Relaxed crystal structures

Ni4FeO5 (C2/m), relaxed in r2SCAN+U:
{"group": "C2/m", "cell": {"a": 5.14, "b": 2.986, "c": 12.289, "beta": 96.9}, "sites": [["Ni", "4i", 0.1945, 0, 0.5984], ["Ni", "4i", 0.4165, 0, 0.2046], ["Fe", "2a", 0, 0, 0], ["O", "2d", 0, 0.5, 0.5], ["O", "4i", 0.1111, 0, 0.3032], ["O", "4i", 0.2765, 0, 0.8934]]}
